Relaxed surfaces of TeCa3O6 (R-3)

Miller indices refer to the conventional cell with roughly a = 9.3 Å, c = 11.0 Å. A slab's termination, or an adsorbate's site, needn't be the most stable one. Unless it was free, the lattice is the bulk crystal's, which may come from another functional.

A (11-20) slab (18 Ca, 36 O and 6 Te atoms), relaxed in PBEsol with the first 23 atoms held:
60
Lattice="6.5386 0 0 -0.333 9.1224 0 0 0 28.9805" pbc="T T F"
O 2.539 8.119 12.107
O 5.895 3.478 12.192
Ca 3.54 3.703 12.294
O 2.795 1.596 12.715
Ca 0.337 1.434 12.841
O 6.013 6.214 12.776
O 5.123 0.012 13.124
O 1.68 4.713 13.148
Te 3.269 0 13.732
Te -0.166 4.561 13.732
O 4.526 4.409 14.317
O 1.082 9.11 14.341
Ca 5.869 7.688 14.623
O 0.193 2.909 14.688
O 3.41 7.526 14.749
Ca 2.666 5.419 15.17
O 0.311 5.644 15.272
O 3.666 1.003 15.358
Ca 1.556 1.726 16.085
Ca 4.816 2.835 16.061
O 2.706 3.558 16.789
O 5.728 8.039 16.874
Ca 3.374 8.264 16.976
O 5.693 7.896 7.499
Ca 3.452 8.096 7.732
O 2.626 5.965 7.895
O 6.16 1.529 8.104
Ca 0.213 6.046 8.149
O 4.959 4.695 8.53
O 1.585 8.964 8.529
Te -0.297 9.053 8.963
Te 3.197 4.701 9.197
O 1.318 4.48 9.57
O 4.35 8.876 9.631
Ca 6.069 2.986 9.775
O 3.574 3.001 10.001
O -0.013 7.359 9.994
Ca 2.816 0.814 10.434
O 0.499 0.974 10.595
O 3.464 5.657 10.784
Ca 4.696 7.487 11.41
Ca 1.342 6.342 11.459
O 6.207 1.679 17.427
O 2.599 6.134 17.436
Ca 0.164 5.964 17.518
O 1.852 0.148 17.844
O 4.986 4.529 17.763
Te 0.001 0.026 18.399
Te 3.142 4.523 18.445
O 4.345 9.04 18.936
O 1.273 4.535 19.128
Ca 5.994 3.056 19.26
O 3.645 2.946 19.422
O -0.01 7.461 19.363
Ca 2.744 0.897 19.905
O 0.411 1.084 19.95
O 3.655 5.66 19.936
Ca 1.657 6.524 20.474
Ca 4.585 7.554 20.602
O 2.678 8.23 21.18

A (31-42) slab (30 Ca, 60 O and 10 Te atoms), relaxed in PBEsol:
100
Lattice="6.5386 0 0 -0.6659 20.5074 0 0 0 24.9485" pbc="T T F"
Ca 3.452 3.811 7.944
Ca 2.358 8.205 7.938
O 4.73 12.558 7.921
O 2.384 13.994 7.938
O 1.641 2.386 7.959
O 5.757 3.692 8.08
O 0.342 8.658 8.118
Ca -0.03 13.954 8.252
O 2.863 18.288 8.304
O 0.192 0.1 8.378
O 2.72 5.908 8.399
O 3.319 10.387 8.372
Te 6.398 1.952 8.504
Ca 5.867 10.492 8.459
Te 2.954 12.286 8.531
O 5.489 15.926 8.528
Ca 3.173 16.213 8.648
O 4.519 1.516 8.713
O 1.069 11.926 8.767
Ca 0.937 18.795 9.041
Ca 4.085 19.661 9.385
Ca 2.655 1.804 10.03
O 1.232 16.526 9.952
O 4.829 6.363 10.13
Ca 0.02 7.74 10.109
O 2.497 7.902 10.19
O 0.312 2.263 10.308
O 3.414 4.054 10.31
Te 2.974 6.005 10.316
O 5.58 18.108 10.279
O 3.204 12.362 10.39
Te 5.918 16.2 10.381
Ca 5.882 4.385 10.476
O -0.27 14.252 10.505
O 5.548 9.876 10.603
O 2.009 20.094 10.581
O 1.105 5.725 10.775
Ca 3.215 9.916 10.813
O 4.065 15.808 10.839
Ca 1.078 12.699 11.404
Ca 4.409 13.715 11.832
O 4.938 0.084 11.914
O 1.359 10.458 12.037
Ca 2.196 16.364 12.066
O 2.603 1.664 12.293
O 3.235 6.001 12.263
O -0.17 16.42 12.272
Ca 0.131 1.46 12.431
O -0.148 8.137 12.481
Te 6.039 10.036 12.474
O 5.687 11.935 12.468
Ca 5.409 18.612 12.518
Te 2.437 20.29 12.474
O 5.71 3.652 12.676
O 2.304 14.071 12.686
O 2.936 18.408 12.656
Ca 3.343 3.708 12.883
O 4.181 9.614 12.912
O 0.602 19.988 13.035
Ca 1.13 6.357 13.116
Ca 4.462 7.373 13.545
O 1.474 4.264 14.11
Ca 2.324 10.156 14.135
O 4.434 14.347 14.173
O -0.008 10.196 14.345
O 5.81 5.82 14.444
O 2.864 20.485 14.368
Ca -0.342 15.687 14.473
Te 6.16 3.872 14.567
O 2.336 7.71 14.559
Te 2.565 14.067 14.633
O 2.126 16.018 14.639
O 5.228 17.809 14.641
O -0.04 1.964 14.669
O 3.042 12.17 14.759
Ca 5.52 12.332 14.84
O 0.71 13.709 14.819
Ca 2.884 18.268 14.918
O 4.308 3.545 14.996
Ca 1.455 0.411 15.563
Ca 4.602 1.277 15.908
O 4.47 8.146 16.181
O 1.021 18.556 16.236
Ca 2.367 3.859 16.301
O 0.051 4.146 16.421
Te 2.586 7.786 16.417
Te 5.68 18.12 16.444
Ca 6.211 9.58 16.49
O 2.819 14.164 16.55
O 2.677 1.784 16.645
O 2.221 9.685 16.576
O 5.348 19.972 16.571
Ca 5.57 6.118 16.697
O 5.197 11.414 16.831
O -0.217 16.38 16.869
O 3.156 6.078 17.01
O 0.81 7.514 17.028
Ca 3.182 11.867 17.011
Ca 2.088 16.261 17.004
O 3.899 17.686 16.99

A (01-12) slab (18 Ca, 36 O and 6 Te atoms), relaxed in PBEsol:
60
Lattice="6.5386 0 0 0 9.3639 0 0 0 27.5944" pbc="T T F"
O 6.482 8.344 7.639
O 3.534 3.675 7.661
Ca 4.713 7.049 7.839
Ca 5.869 3.652 7.97
O 5.628 1.576 8.193
O 2.643 6.317 8.276
Ca 3.358 1.539 8.486
O 4.276 8.834 9.105
Te 6.192 0.023 9.173
O 1.124 4.062 9.191
Te 2.981 4.693 9.218
O 1.498 0.63 9.35
O 4.908 5.257 9.265
Ca 2.421 7.942 10.067
O 3.351 3.064 10.258
O 0.098 7.84 10.325
Ca 0.083 5.587 10.714
O 2.501 5.679 10.838
O 5.848 0.967 10.865
Ca 1.222 2.315 10.988
Ca 4.497 2.343 12.09
O 6.403 3.726 12.143
O 3.225 8.353 12.192
Ca 5.692 8.488 12.339
O 5.569 6.226 12.719
O 2.377 1.632 12.801
Ca 3.219 6.126 12.939
O 4.194 4.097 13.654
Te 2.77 0 13.797
O 4.626 0.602 13.811
Te 6.039 4.682 13.797
O 0.913 8.762 13.783
O 1.346 5.267 13.94
Ca 2.321 3.238 14.655
O 3.163 7.731 14.794
O 6.509 3.138 14.876
Ca 6.386 0.876 15.255
O 2.315 1.011 15.402
O 5.676 5.638 15.451
Ca 1.042 7.021 15.504
Ca 4.318 7.049 16.606
O 6.23 8.397 16.73
O 3.039 3.685 16.756
Ca 5.456 3.777 16.881
O 5.441 1.524 17.27
O 2.189 6.3 17.337
Ca 3.119 1.422 17.527
O 4.042 8.734 18.245
O 0.632 4.107 18.329
Te 2.559 4.671 18.376
O 4.416 5.302 18.404
Te 5.887 9.341 18.421
O 1.264 0.53 18.489
Ca 2.182 7.825 19.108
O 2.896 3.047 19.318
O 6.45 7.788 19.401
Ca 6.209 5.712 19.624
Ca 0.826 2.314 19.755
O 2.006 5.689 19.933
O 5.596 1.02 19.956

A (21-34) slab (30 Ca, 60 O and 10 Te atoms), relaxed in PBEsol:
100
Lattice="6.5386 0 0 0.333 20.8315 0 0 0 24.2637" pbc="T T F"
O 5.825 12.482 7.635
Ca 0.38 6.531 7.711
O 4.45 10.287 7.696
Ca 4.809 2.714 7.777
O 1.539 20.445 7.765
O 2.687 1.967 7.905
O 2.418 6.917 7.908
Ca 3.463 12.425 7.967
O 6.394 4.345 8.055
O 0.206 8.882 8.109
O 6.415 16.774 8.103
Ca 2.64 9.014 8.225
Te 6.227 10.732 8.187
O 3.633 14.583 8.241
O 4.79 0.544 8.27
O 1.572 11.138 8.254
Te 2.924 0.106 8.355
Ca 6.087 14.736 8.401
O 3.693 19.115 8.407
Ca 1.55 18.014 8.48
Ca 4.959 17.602 9.486
O 4.243 3.995 9.612
Ca 6.522 0.249 9.65
O 5.668 6.34 9.684
Ca 3.274 6.152 9.75
O 1.292 14.183 9.838
O 2.773 16.665 9.895
Te 6.105 4.454 9.965
O 2.399 0.455 10.136
O 6.062 10.762 10.061
Te 3.149 14.782 10.092
O 6.528 2.565 10.183
Ca 2.385 2.782 10.204
O 1.421 4.905 10.349
O 3.429 8.527 10.258
O 3.525 12.813 10.266
O 0.306 18.866 10.256
O 5 15.228 10.445
Ca 5.817 8.429 10.47
Ca 1.432 12.001 10.724
Ca 4.656 11.527 11.735
O 4.549 18.591 11.672
O 5.561 0.083 11.783
O 1.07 8.126 11.808
Ca 6.761 15.014 11.815
O 5.804 4.575 11.879
O 2.559 10.536 12.044
O 2.658 14.965 11.977
Te 2.936 8.633 12.132
Ca 2.655 17.408 12.108
Te 6.372 19.048 12.132
O 3.314 6.729 12.219
Ca 3.551 20.689 12.155
O 3.215 2.3 12.286
Ca 5.65 2.251 12.448
O 6.607 12.69 12.385
Ca 1.217 5.738 12.528
O 4.802 9.14 12.455
O 0.311 17.182 12.48
O 1.656 19.506 12.591
Ca 4.44 5.265 13.54
O 0.873 2.038 13.819
Ca 6.594 8.837 13.794
O 4.452 12.36 13.915
O 2.348 4.452 13.998
O 2.443 8.738 14.005
O 5.9 19.231 14.007
Ca 3.488 14.483 14.06
O 5.884 14.7 14.08
O 3.474 16.81 14.128
Te 2.724 2.484 14.172
O 6.349 6.504 14.202
Te 6.306 12.811 14.298
O 3.099 0.601 14.369
O 4.581 3.082 14.425
Ca 2.599 11.113 14.513
O 0.205 10.925 14.58
Ca 5.889 17.016 14.613
O 1.629 13.271 14.651
Ca 1.247 20.495 14.778
Ca 4.656 20.082 15.784
Ca 6.325 2.53 15.863
Te 2.949 17.159 15.909
O 2.513 18.982 15.857
O 2.239 2.683 16.023
O 4.3 6.128 16.009
Ca 3.232 8.252 16.039
O 1.083 16.721 15.993
Te 6.185 6.534 16.077
O 5.996 0.491 16.16
O 5.667 8.383 16.154
O 6.017 12.92 16.209
Ca 2.409 4.841 16.296
O 3.455 10.349 16.356
O 3.185 15.299 16.359
Ca 1.064 14.551 16.487
O 4.666 17.652 16.499
O 6.586 4.783 16.629
O 1.423 6.979 16.568
Ca 5.493 10.734 16.553

A (10-14) slab (24 Ca, 48 O and 8 Te atoms), relaxed in PBEsol:
80
Lattice="9.3639 0 0 0 11.4209 0 0 0 25.8304" pbc="T T F"
O 0.658 0.907 7.573
Ca 8.659 10.633 7.636
O 8.059 8.39 7.831
O 7.684 2.577 8.114
O 4.088 1.074 8.234
O 1.055 9.372 8.364
O 0.986 3.6 8.503
Ca 2.486 11.172 8.662
Ca 3.12 2.869 8.881
Te 9.324 2.045 8.971
Te 9.359 7.961 9.085
Ca 5.99 1.211 9.176
Ca 7.169 4.406 9.319
O 8.258 0.422 9.524
O 8.47 6.318 9.591
O 5.279 3.202 9.935
O 1.575 7.211 9.882
O 1.521 1.453 10.016
O 5.288 8.743 10.2
Ca 3.824 7.03 10.263
Ca 0.914 4.964 10.394
O 8.699 3.16 10.518
O 3.176 4.762 10.462
O 8.794 8.842 10.657
O 5.672 5.682 10.769
O 3.045 10.374 10.762
O 5.698 0.001 11.111
Ca 7.001 7.44 11.254
Te 4.696 4.153 11.505
Ca 7.901 10.815 11.5
Te 4.695 9.846 11.658
Ca 1.469 8.937 11.804
Ca 2.316 0.801 11.986
O 3.71 2.625 12.204
O 3.65 8.261 12.24
O 6.223 3.563 12.556
O 6.32 9.274 12.589
Ca 8.492 3.147 12.746
O 0.613 4.993 12.667
O 0.563 10.767 12.765
Ca 5.554 1.359 13.085
O 4.119 5.16 13.066
O 7.726 6.652 13.242
O 4.069 10.933 13.163
O 7.823 0.943 13.274
O 0.972 1.88 13.627
O 1.032 7.666 13.59
Ca 2.366 3.705 13.844
Ca 3.213 6.99 14.027
Te 9.351 6.08 14.172
Te 9.35 0.353 14.326
Ca 6.144 5.111 14.33
Ca 7.045 8.486 14.576
O 8.348 4.505 14.719
O 1.637 5.552 15.068
O 8.374 10.245 15.062
O 5.252 7.085 15.173
O 5.347 1.346 15.313
Ca 3.768 10.963 15.437
O 1.506 11.164 15.368
O 8.758 7.184 15.63
Ca 0.858 8.896 15.568
O 3.161 3.053 15.814
O 8.766 1.304 15.895
O 3.107 8.716 15.948
O 5.576 9.609 16.239
O 5.788 4.084 16.307
Ca 6.877 0.1 16.511
Ca 8.056 3.295 16.654
Te 4.687 7.965 16.745
Ca 1.562 1.637 16.949
Te 4.722 2.461 16.859
Ca 2.196 4.755 17.169
O 3.696 0.906 17.328
O 3.627 6.555 17.467
O 0.594 3.432 17.597
O 6.361 1.929 17.717
O 5.987 7.537 18
Ca 5.387 5.294 18.194
O 4.024 3.599 18.258

A (11-20) slab (18 Ca, 36 O and 6 Te atoms), relaxed in PBEsol:
60
Lattice="6.5386 0 0 -0.333 9.1224 0 0 0 29.0417" pbc="T T F"
Ca 1.487 1.895 7.836
O 2.592 3.548 8.306
O 5.752 8.03 8.299
Ca 3.487 8.029 8.667
O 6.163 1.625 8.873
O 2.502 6.179 8.865
Ca 0.203 6.032 9.01
O 1.937 0.162 9.151
O 4.926 4.798 9.316
Te 3.081 4.589 9.824
Te -0.3 9.12 9.823
O 1.219 4.56 10.492
O 4.4 8.948 10.48
Ca 5.959 3.169 10.655
O 0.091 7.497 10.797
O 3.589 2.999 10.866
Ca 2.874 0.896 11.295
O 0.545 1.101 11.324
O 3.456 5.596 11.487
Ca 1.396 6.277 12.22
Ca 4.66 7.375 12.208
O 2.55 8.135 12.888
O 5.898 3.493 12.962
Ca 3.54 3.73 13.071
O 2.804 1.606 13.51
Ca 0.336 1.442 13.599
O 6.024 6.228 13.587
O 5.131 0.012 13.925
O 1.681 4.708 13.953
Te 3.269 0 14.521
Te -0.166 4.561 14.521
O 4.525 4.414 15.089
O 1.075 9.111 15.117
Ca 5.869 7.68 15.443
O 0.182 2.894 15.454
O 3.401 7.516 15.532
Ca 2.665 5.392 15.971
O 0.308 5.63 16.08
O 3.655 0.988 16.154
Ca 1.546 1.747 16.834
Ca 4.809 2.846 16.822
O 2.749 3.526 17.555
O 5.66 8.022 17.718
Ca 3.332 8.226 17.747
O 6.115 1.626 18.245
O 2.617 6.124 18.175
Ca 0.247 5.954 18.387
O 4.987 4.562 18.55
O 1.805 0.174 18.561
Te 6.506 0.003 19.219
Te 3.125 4.534 19.217
O 1.28 4.325 19.726
O 4.268 8.96 19.891
Ca 6.003 3.09 20.032
O 3.704 2.943 20.177
O 0.042 7.498 20.169
Ca 2.718 1.094 20.374
O 0.454 1.092 20.742
O 3.614 5.574 20.735
Ca 4.718 7.228 21.206

A (12-32) slab (24 Ca, 48 O and 8 Te atoms), relaxed in PBEsol:
80
Lattice="9.1285 0 0 -0.2385 11.4184 0 0 0 26.7619" pbc="T T F"
O 4.235 2.729 7.55
Ca 3.62 0.673 7.945
O 2.682 9.886 8.424
O 8.406 2.288 8.633
Ca 7.094 3.937 8.611
O 5.087 10.833 8.819
O 5.122 5.025 8.91
O 2.381 4.368 9.027
Te 4.06 3.473 9.282
Ca 7.134 0.735 9.393
Ca 1.498 6.226 9.49
Te 4.11 9.332 9.486
O 5.668 8.296 9.641
O 2.958 1.851 9.753
O 5.709 2.514 9.787
Ca 0.813 2.94 9.971
O 8.593 5.023 10.023
O 3.124 7.704 9.974
O 8.397 10.628 10.296
Ca 7.716 8.509 10.598
Ca 4.915 6.298 10.754
O 4.087 4.079 11.192
O 3.784 10.019 11.223
O 0.418 7.122 11.308
Ca 2.606 0.436 11.414
O 0.568 1.398 11.683
O 6.952 6.633 11.718
O 6.976 0.737 11.799
Te 8.532 5.516 11.921
Ca 5.736 2.632 12.036
Ca 2.182 8.365 12.046
Te 8.413 11.24 12.111
O 1.018 4.487 12.187
O 0.963 10.282 12.428
O 7.524 3.968 12.514
O 7.354 9.648 12.566
O 3.786 6.782 12.792
Ca 5.289 10.745 12.907
O 4.006 1.079 12.979
Ca 3.101 4.5 13.165
Ca 0.27 2.677 13.597
O 8.494 6.099 13.783
Ca 6.973 7.851 13.855
O 8.714 0.395 13.97
O 4.976 3.21 14.247
O 4.908 8.948 14.196
O 2.17 8.314 14.334
O 2.353 2.69 14.575
Ca 6.764 4.546 14.726
Te 3.849 7.356 14.651
Ca 0.951 10.231 14.716
Te 3.968 1.662 14.841
O 5.548 0.545 15.044
O 5.524 6.44 14.962
O 2.804 5.779 15.079
Ca 0.766 6.741 15.347
O 2.954 0.056 15.454
O 8.477 8.577 15.539
O 8.414 3.099 15.57
Ca 7.585 0.879 16.008
Ca 4.546 10.087 16.164
O 3.864 7.968 16.466
O 3.907 2.155 16.739
Ca 2.558 4.237 16.791
O 0.009 10.892 16.788
O 6.791 4.664 16.975
O 0.414 5.326 17.009
O 6.593 10.3 17.12
Ca 1.874 0.952 17.272
Te 8.152 9.264 17.276
Ca 5.366 6.442 17.369
Te 8.44 3.705 17.48
O 0.991 2.809 17.735
O 7.378 2.153 17.852
O 7.174 7.763 17.942
O 4.094 4.889 18.129
Ca 5.406 3.241 18.151
O 0.451 8.71 18.338
Ca 8.88 6.505 18.817
O 8.265 4.448 19.212
